Relaxed structures: In0.125Al0.1875Ga0.6875As/GaAs0.8125P0.1875 on GaAs(001)

Each layer is strained to the substrate's lattice, and an alloy is one quasirandom cell.

A superlattice of the two layers (Al5As44Ga41In2P4), relaxed in r2SCAN:
96
Lattice="7.9917 0 0 0 7.9917 0 0 0 34.0026" pbc="T T T"
Ga 0.002 4.003 0.698
Ga 3.992 4.041 0.716
Ga 3.992 7.944 0.726
Ga 0.002 7.983 0.738
As 1.978 4.006 2.129
As 6.009 4.013 2.112
As 5.991 7.971 2.149
As 1.999 7.979 2.168
Al 1.981 2.014 3.55
Ga 6.002 2.013 3.52
Al 1.974 5.974 3.577
Ga 6.014 5.974 3.575
As 4.009 2.087 4.905
As 3.996 5.9 4.945
As 7.967 1.997 4.982
As 7.987 5.994 5.038
In 4.018 0.014 6.445
Ga 7.957 0.02 6.447
Ga 4.025 3.976 6.436
Ga 7.968 3.976 6.44
As 2.002 3.898 7.813
As 1.896 0.1 7.908
As 5.997 3.993 7.915
As 6.081 7.989 8.006
Al 1.98 2.023 9.368
Ga 6.012 2.016 9.385
In 1.984 5.97 9.369
Ga 6.015 5.971 9.389
As 0.004 2.025 10.824
As 3.993 2.004 10.786
As 4.087 5.992 10.877
As 7.905 5.976 10.913
Ga 4.017 0.024 12.248
Ga 7.974 0.024 12.257
Ga 4.017 3.976 12.259
Ga 7.973 3.979 12.294
As 2.001 0.007 13.656
As 5.994 0.025 13.696
As 2.007 3.992 13.673
As 5.987 3.973 13.714
Al 1.997 1.995 15.091
Ga 5.995 1.995 15.141
Al 2.002 5.999 15.074
Ga 5.99 5.999 15.094
As 0.014 1.997 16.536
As 3.983 1.992 16.525
As 0.006 5.996 16.497
As 3.99 6.002 16.507
Ga 0.002 4.012 17.938
Ga 3.996 4 17.926
Ga 0.002 7.977 17.939
Ga 3.996 7.99 17.935
As 5.989 4.007 19.346
As 5.991 7.981 19.349
As 2.005 4.009 19.351
As 2.003 7.98 19.354
Ga 1.997 1.999 20.746
Ga 5.997 1.999 20.744
Ga 2.041 5.993 20.789
Ga 5.952 5.993 20.784
As 3.998 1.998 22.146
P 3.998 5.994 22.148
As 0.001 1.999 22.167
As 0 5.994 22.167
Ga 3.997 4.042 23.514
Ga 3.997 7.947 23.514
Ga 0 3.999 23.584
Ga 0.001 7.989 23.583
As 2.024 4.003 24.962
As 5.97 4.003 24.963
As 2.024 7.985 24.963
As 5.97 7.985 24.964
Ga 2.054 1.999 26.375
Ga 5.938 1.999 26.375
Ga 2.048 5.993 26.384
Ga 5.945 5.993 26.384
As 0 1.999 27.747
P 3.996 1.999 27.744
As 0 5.993 27.745
P 3.996 5.992 27.744
Ga 3.996 0.001 29.064
Ga 3.996 3.995 29.07
Ga 0 4.003 29.16
Ga 0 7.985 29.157
As 2.026 4.003 30.53
As 5.966 4.004 30.531
As 2.028 7.983 30.522
As 5.964 7.983 30.524
Ga 2.014 1.993 31.922
Ga 5.977 1.993 31.924
Ga 2.061 5.997 31.959
Ga 5.928 5.997 31.964
As 0 1.987 33.316
As 0.001 6.003 33.305
As 3.995 1.994 33.356
P 3.992 5.995 33.351
